Relaxed structures from a DFT study of CH3Cl adsorbed on Ir(111)

They can include metastable forms and reference structures, such as a clean host or a free molecule. Learned potentials proposed many of the starting structures, and made any amorphous part.

A slab (CClH3Ir96), relaxed in rev-vdW-DF2 with the first 64 atoms held:
101
Lattice="10.9144 0 0 -5.4572 9.4522 0 0 0 30" pbc="T T F"
Ir 1.364 0.788 6
Ir 4.093 0.788 6
Ir 6.822 0.788 6
Ir 9.55 0.788 6
Ir 0 3.151 6
Ir 2.729 3.151 6
Ir 5.457 3.151 6
Ir 8.186 3.151 6
Ir -1.364 5.514 6
Ir 1.364 5.514 6
Ir 4.093 5.514 6
Ir 6.822 5.514 6
Ir -2.729 7.877 6
Ir 0 7.877 6
Ir 2.729 7.877 6
Ir 5.457 7.877 6
Ir 0 0 8.228
Ir 2.729 0 8.228
Ir 5.457 0 8.228
Ir 8.186 0 8.228
Ir -1.364 2.363 8.228
Ir 1.364 2.363 8.228
Ir 4.093 2.363 8.228
Ir 6.822 2.363 8.228
Ir -2.729 4.726 8.228
Ir 0 4.726 8.228
Ir 2.729 4.726 8.228
Ir 5.457 4.726 8.228
Ir -4.093 7.089 8.228
Ir -1.364 7.089 8.228
Ir 1.364 7.089 8.228
Ir 4.093 7.089 8.228
Ir 0 1.575 10.456
Ir 2.729 1.575 10.456
Ir 5.457 1.575 10.456
Ir 8.186 1.575 10.456
Ir -1.364 3.938 10.456
Ir 1.364 3.938 10.456
Ir 4.093 3.938 10.456
Ir 6.822 3.938 10.456
Ir -2.729 6.301 10.456
Ir 0 6.301 10.456
Ir 2.729 6.301 10.456
Ir 5.457 6.301 10.456
Ir -4.093 8.665 10.456
Ir -1.364 8.665 10.456
Ir 1.364 8.665 10.456
Ir 4.093 8.665 10.456
Ir 1.364 0.788 12.684
Ir 4.093 0.788 12.684
Ir 6.822 0.788 12.684
Ir 9.55 0.788 12.684
Ir 0 3.151 12.684
Ir 2.729 3.151 12.684
Ir 5.457 3.151 12.684
Ir 8.186 3.151 12.684
Ir -1.364 5.514 12.684
Ir 1.364 5.514 12.684
Ir 4.093 5.514 12.684
Ir 6.822 5.514 12.684
Ir -2.729 7.877 12.684
Ir 0 7.877 12.684
Ir 2.729 7.877 12.684
Ir 5.457 7.877 12.684
Ir 2.733 0.003 14.917
Ir 5.458 -0.001 14.901
Ir -1.359 2.361 14.899
Ir 1.377 2.355 14.923
Ir 4.089 2.354 14.923
Ir 6.824 2.361 14.898
Ir -2.725 4.723 14.9
Ir 0.004 4.723 14.898
Ir 2.733 4.722 14.898
Ir 5.462 4.722 14.896
Ir -4.087 7.088 14.898
Ir -1.361 7.087 14.898
Ir 1.369 7.088 14.901
Ir 4.096 7.087 14.901
Ir 2.732 9.449 14.901
Ir -5.45 9.451 14.9
Ir -0.01 1.566 17.08
Ir 5.492 1.567 17.08
Ir 8.199 1.569 17.082
Ir -1.354 3.933 17.083
Ir 6.834 3.932 17.082
Ir 1.367 3.952 17.078
Ir 4.114 3.95 17.076
Ir -2.716 6.294 17.082
Ir 0.012 6.295 17.082
Ir 2.742 6.296 17.083
Ir 5.471 6.295 17.084
Ir -4.093 8.643 17.078
Ir -1.34 8.64 17.08
Ir 1.377 8.658 17.085
Ir 4.104 8.656 17.084
Ir 2.74 1.575 17.16
Cl 2.743 1.4 19.643
H 1.821 3.56 20.037
H 3.63 3.574 20.044
C 2.728 3.054 20.387
H 2.724 2.895 21.47

A slab (CClH3Ir96), relaxed in rev-vdW-DF2 with the first 64 atoms held:
101
Lattice="10.9144 0 0 -5.4572 9.4522 0 0 0 30" pbc="T T F"
Ir 1.364 0.788 6
Ir 4.093 0.788 6
Ir 6.822 0.788 6
Ir 9.55 0.788 6
Ir 0 3.151 6
Ir 2.729 3.151 6
Ir 5.457 3.151 6
Ir 8.186 3.151 6
Ir -1.364 5.514 6
Ir 1.364 5.514 6
Ir 4.093 5.514 6
Ir 6.822 5.514 6
Ir -2.729 7.877 6
Ir 0 7.877 6
Ir 2.729 7.877 6
Ir 5.457 7.877 6
Ir 0 0 8.228
Ir 2.729 0 8.228
Ir 5.457 0 8.228
Ir 8.186 0 8.228
Ir -1.364 2.363 8.228
Ir 1.364 2.363 8.228
Ir 4.093 2.363 8.228
Ir 6.822 2.363 8.228
Ir -2.729 4.726 8.228
Ir 0 4.726 8.228
Ir 2.729 4.726 8.228
Ir 5.457 4.726 8.228
Ir -4.093 7.089 8.228
Ir -1.364 7.089 8.228
Ir 1.364 7.089 8.228
Ir 4.093 7.089 8.228
Ir 0 1.575 10.456
Ir 2.729 1.575 10.456
Ir 5.457 1.575 10.456
Ir 8.186 1.575 10.456
Ir -1.364 3.938 10.456
Ir 1.364 3.938 10.456
Ir 4.093 3.938 10.456
Ir 6.822 3.938 10.456
Ir -2.729 6.301 10.456
Ir 0 6.301 10.456
Ir 2.729 6.301 10.456
Ir 5.457 6.301 10.456
Ir -4.093 8.665 10.456
Ir -1.364 8.665 10.456
Ir 1.364 8.665 10.456
Ir 4.093 8.665 10.456
Ir 1.364 0.788 12.684
Ir 4.093 0.788 12.684
Ir 6.822 0.788 12.684
Ir 9.55 0.788 12.684
Ir 0 3.151 12.684
Ir 2.729 3.151 12.684
Ir 5.457 3.151 12.684
Ir 8.186 3.151 12.684
Ir -1.364 5.514 12.684
Ir 1.364 5.514 12.684
Ir 4.093 5.514 12.684
Ir 6.822 5.514 12.684
Ir -2.729 7.877 12.684
Ir 0 7.877 12.684
Ir 2.729 7.877 12.684
Ir 5.457 7.877 12.684
Ir 2.736 -0.001 14.9
Ir 5.461 0.008 14.923
Ir -1.361 2.361 14.897
Ir 1.368 2.361 14.9
Ir 4.101 2.358 14.917
Ir 6.816 2.355 14.924
Ir -2.725 4.721 14.897
Ir 0.004 4.724 14.9
Ir 2.732 4.723 14.899
Ir 5.462 4.72 14.9
Ir -4.089 7.087 14.901
Ir -1.358 7.088 14.897
Ir 1.368 7.087 14.897
Ir 4.098 7.087 14.901
Ir -5.453 9.449 14.901
Ir 2.731 9.451 14.9
Ir 0.013 1.568 17.082
Ir 2.72 1.565 17.08
Ir 8.222 1.568 17.078
Ir -1.351 3.931 17.083
Ir 1.375 3.932 17.083
Ir 6.841 3.95 17.078
Ir 4.098 3.951 17.08
Ir -2.715 6.293 17.084
Ir 0.013 6.293 17.082
Ir 2.742 6.293 17.082
Ir 5.471 6.295 17.084
Ir -1.365 8.641 17.078
Ir 1.388 8.637 17.078
Ir -4.081 8.655 17.083
Ir 4.106 8.656 17.085
Ir 5.476 1.564 17.16
Cl 5.32 1.645 19.641
H 7.644 1.302 20.04
H 1.251 9.205 20.041
C 6.737 0.792 20.386
H 6.6 0.876 21.469

A slab (CClH3Ir96), relaxed in rev-vdW-DF2 with the first 64 atoms held:
101
Lattice="10.9144 0 0 -5.4572 9.4522 0 0 0 30" pbc="T T F"
Ir 1.364 0.788 6
Ir 4.093 0.788 6
Ir 6.822 0.788 6
Ir 9.55 0.788 6
Ir 0 3.151 6
Ir 2.729 3.151 6
Ir 5.457 3.151 6
Ir 8.186 3.151 6
Ir -1.364 5.514 6
Ir 1.364 5.514 6
Ir 4.093 5.514 6
Ir 6.822 5.514 6
Ir -2.729 7.877 6
Ir 0 7.877 6
Ir 2.729 7.877 6
Ir 5.457 7.877 6
Ir 0 0 8.228
Ir 2.729 0 8.228
Ir 5.457 0 8.228
Ir 8.186 0 8.228
Ir -1.364 2.363 8.228
Ir 1.364 2.363 8.228
Ir 4.093 2.363 8.228
Ir 6.822 2.363 8.228
Ir -2.729 4.726 8.228
Ir 0 4.726 8.228
Ir 2.729 4.726 8.228
Ir 5.457 4.726 8.228
Ir -4.093 7.089 8.228
Ir -1.364 7.089 8.228
Ir 1.364 7.089 8.228
Ir 4.093 7.089 8.228
Ir 0 1.575 10.456
Ir 2.729 1.575 10.456
Ir 5.457 1.575 10.456
Ir 8.186 1.575 10.456
Ir -1.364 3.938 10.456
Ir 1.364 3.938 10.456
Ir 4.093 3.938 10.456
Ir 6.822 3.938 10.456
Ir -2.729 6.301 10.456
Ir 0 6.301 10.456
Ir 2.729 6.301 10.456
Ir 5.457 6.301 10.456
Ir -4.093 8.665 10.456
Ir -1.364 8.665 10.456
Ir 1.364 8.665 10.456
Ir 4.093 8.665 10.456
Ir 1.364 0.788 12.684
Ir 4.093 0.788 12.684
Ir 6.822 0.788 12.684
Ir 9.55 0.788 12.684
Ir 0 3.151 12.684
Ir 2.729 3.151 12.684
Ir 5.457 3.151 12.684
Ir 8.186 3.151 12.684
Ir -1.364 5.514 12.684
Ir 1.364 5.514 12.684
Ir 4.093 5.514 12.684
Ir 6.822 5.514 12.684
Ir -2.729 7.877 12.684
Ir 0 7.877 12.684
Ir 2.729 7.877 12.684
Ir 5.457 7.877 12.684
Ir -1.36 2.361 14.9
Ir 1.368 2.36 14.898
Ir 4.097 2.359 14.898
Ir 6.826 2.359 14.896
Ir -2.722 4.725 14.898
Ir 0.004 4.724 14.898
Ir 2.734 4.725 14.901
Ir 5.461 4.724 14.901
Ir -4.086 7.088 14.9
Ir -1.36 7.092 14.918
Ir 1.365 7.089 14.901
Ir 4.097 7.086 14.901
Ir -2.716 9.444 14.924
Ir -0.004 9.444 14.923
Ir 2.731 9.45 14.898
Ir -5.452 9.45 14.899
Ir 0.01 1.57 17.083
Ir 2.732 1.589 17.078
Ir 5.479 1.587 17.076
Ir 8.199 1.569 17.082
Ir -1.352 3.931 17.082
Ir 1.376 3.932 17.082
Ir 4.106 3.933 17.084
Ir 6.835 3.932 17.084
Ir -2.729 6.28 17.078
Ir 0.025 6.277 17.08
Ir 2.742 6.295 17.085
Ir 5.469 6.293 17.084
Ir -4.102 8.655 17.081
Ir 1.399 8.656 17.08
Ir 4.106 8.658 17.082
Ir -1.352 8.664 17.16
Cl -1.343 8.489 19.644
H 5.04 1.197 20.03
H 3.231 1.21 20.053
C 4.136 0.69 20.388
H 4.148 0.531 21.471

A slab (CClH3Ir96), relaxed in rev-vdW-DF2 with the first 64 atoms held:
101
Lattice="10.9144 0 0 -5.4572 9.4522 0 0 0 30" pbc="T T F"
Ir 1.364 0.788 6
Ir 4.093 0.788 6
Ir 6.822 0.788 6
Ir 9.55 0.788 6
Ir 0 3.151 6
Ir 2.729 3.151 6
Ir 5.457 3.151 6
Ir 8.186 3.151 6
Ir -1.364 5.514 6
Ir 1.364 5.514 6
Ir 4.093 5.514 6
Ir 6.822 5.514 6
Ir -2.729 7.877 6
Ir 0 7.877 6
Ir 2.729 7.877 6
Ir 5.457 7.877 6
Ir 0 0 8.228
Ir 2.729 0 8.228
Ir 5.457 0 8.228
Ir 8.186 0 8.228
Ir -1.364 2.363 8.228
Ir 1.364 2.363 8.228
Ir 4.093 2.363 8.228
Ir 6.822 2.363 8.228
Ir -2.729 4.726 8.228
Ir 0 4.726 8.228
Ir 2.729 4.726 8.228
Ir 5.457 4.726 8.228
Ir -4.093 7.089 8.228
Ir -1.364 7.089 8.228
Ir 1.364 7.089 8.228
Ir 4.093 7.089 8.228
Ir 0 1.575 10.456
Ir 2.729 1.575 10.456
Ir 5.457 1.575 10.456
Ir 8.186 1.575 10.456
Ir -1.364 3.938 10.456
Ir 1.364 3.938 10.456
Ir 4.093 3.938 10.456
Ir 6.822 3.938 10.456
Ir -2.729 6.301 10.456
Ir 0 6.301 10.456
Ir 2.729 6.301 10.456
Ir 5.457 6.301 10.456
Ir -4.093 8.665 10.456
Ir -1.364 8.665 10.456
Ir 1.364 8.665 10.456
Ir 4.093 8.665 10.456
Ir 1.364 0.788 12.684
Ir 4.093 0.788 12.684
Ir 6.822 0.788 12.684
Ir 9.55 0.788 12.684
Ir 0 3.151 12.684
Ir 2.729 3.151 12.684
Ir 5.457 3.151 12.684
Ir 8.186 3.151 12.684
Ir -1.364 5.514 12.684
Ir 1.364 5.514 12.684
Ir 4.093 5.514 12.684
Ir 6.822 5.514 12.684
Ir -2.729 7.877 12.684
Ir 0 7.877 12.684
Ir 2.729 7.877 12.684
Ir 5.457 7.877 12.684
Ir 5.461 0.003 14.917
Ir 8.186 0 14.901
Ir -1.362 2.361 14.898
Ir 1.369 2.361 14.899
Ir 4.105 2.355 14.923
Ir 6.816 2.354 14.925
Ir -2.724 4.722 14.896
Ir 0.004 4.724 14.9
Ir 2.732 4.723 14.899
Ir 5.461 4.722 14.898
Ir -4.09 7.087 14.901
Ir -1.358 7.088 14.898
Ir 1.368 7.088 14.898
Ir 4.098 7.088 14.901
Ir -5.454 9.449 14.901
Ir -2.722 9.451 14.9
Ir 0.012 1.569 17.082
Ir 2.719 1.566 17.08
Ir 8.22 1.567 17.08
Ir -1.352 3.932 17.082
Ir 1.374 3.933 17.083
Ir 4.095 3.952 17.078
Ir 6.843 3.951 17.076
Ir -2.715 6.295 17.084
Ir 0.012 6.294 17.083
Ir 2.74 6.295 17.082
Ir 5.47 6.296 17.084
Ir -1.365 8.643 17.077
Ir 1.388 8.64 17.08
Ir -4.082 8.656 17.084
Ir 4.105 8.658 17.085
Ir 5.468 1.575 17.16
Cl 5.475 1.404 19.648
H 4.449 3.519 20.033
H 6.255 3.614 20.052
C 5.376 3.055 20.39
H 5.371 2.898 21.473

A slab (CClH3Ir96), relaxed in rev-vdW-DF2 with the first 64 atoms held:
101
Lattice="10.9144 0 0 -5.4572 9.4522 0 0 0 30" pbc="T T F"
Ir 1.364 0.788 6
Ir 4.093 0.788 6
Ir 6.822 0.788 6
Ir 9.55 0.788 6
Ir 0 3.151 6
Ir 2.729 3.151 6
Ir 5.457 3.151 6
Ir 8.186 3.151 6
Ir -1.364 5.514 6
Ir 1.364 5.514 6
Ir 4.093 5.514 6
Ir 6.822 5.514 6
Ir -2.729 7.877 6
Ir 0 7.877 6
Ir 2.729 7.877 6
Ir 5.457 7.877 6
Ir 0 0 8.228
Ir 2.729 0 8.228
Ir 5.457 0 8.228
Ir 8.186 0 8.228
Ir -1.364 2.363 8.228
Ir 1.364 2.363 8.228
Ir 4.093 2.363 8.228
Ir 6.822 2.363 8.228
Ir -2.729 4.726 8.228
Ir 0 4.726 8.228
Ir 2.729 4.726 8.228
Ir 5.457 4.726 8.228
Ir -4.093 7.089 8.228
Ir -1.364 7.089 8.228
Ir 1.364 7.089 8.228
Ir 4.093 7.089 8.228
Ir 0 1.575 10.456
Ir 2.729 1.575 10.456
Ir 5.457 1.575 10.456
Ir 8.186 1.575 10.456
Ir -1.364 3.938 10.456
Ir 1.364 3.938 10.456
Ir 4.093 3.938 10.456
Ir 6.822 3.938 10.456
Ir -2.729 6.301 10.456
Ir 0 6.301 10.456
Ir 2.729 6.301 10.456
Ir 5.457 6.301 10.456
Ir -4.093 8.665 10.456
Ir -1.364 8.665 10.456
Ir 1.364 8.665 10.456
Ir 4.093 8.665 10.456
Ir 1.364 0.788 12.684
Ir 4.093 0.788 12.684
Ir 6.822 0.788 12.684
Ir 9.55 0.788 12.684
Ir 0 3.151 12.684
Ir 2.729 3.151 12.684
Ir 5.457 3.151 12.684
Ir 8.186 3.151 12.684
Ir -1.364 5.514 12.684
Ir 1.364 5.514 12.684
Ir 4.093 5.514 12.684
Ir 6.822 5.514 12.684
Ir -2.729 7.877 12.684
Ir 0 7.877 12.684
Ir 2.729 7.877 12.684
Ir 5.457 7.877 12.684
Ir -1.36 2.358 14.897
Ir 1.368 2.361 14.9
Ir 4.097 2.36 14.899
Ir 6.826 2.357 14.9
Ir -2.725 4.724 14.901
Ir 0.006 4.725 14.897
Ir 2.732 4.724 14.897
Ir 5.462 4.724 14.901
Ir -4.089 7.085 14.901
Ir -1.357 7.088 14.9
Ir 1.368 7.097 14.924
Ir 4.095 7.088 14.899
Ir -5.454 9.45 14.897
Ir 0.008 9.447 14.917
Ir 2.723 9.444 14.923
Ir -2.724 9.45 14.899
Ir 0.014 1.569 17.083
Ir 2.739 1.569 17.083
Ir 5.462 1.588 17.08
Ir 8.206 1.587 17.078
Ir -1.351 3.93 17.084
Ir 1.377 3.93 17.082
Ir 4.106 3.93 17.082
Ir 6.835 3.932 17.084
Ir -2.716 6.292 17.084
Ir 0 6.278 17.078
Ir 2.753 6.274 17.078
Ir 5.471 6.294 17.085
Ir -4.079 8.657 17.082
Ir -1.372 8.654 17.08
Ir 4.129 8.658 17.077
Ir 1.383 8.653 17.16
Cl 1.227 8.727 19.642
H 3.574 8.585 20.018
H 2.772 6.964 20.062
C 2.717 8.009 20.386
H 2.585 8.103 21.469
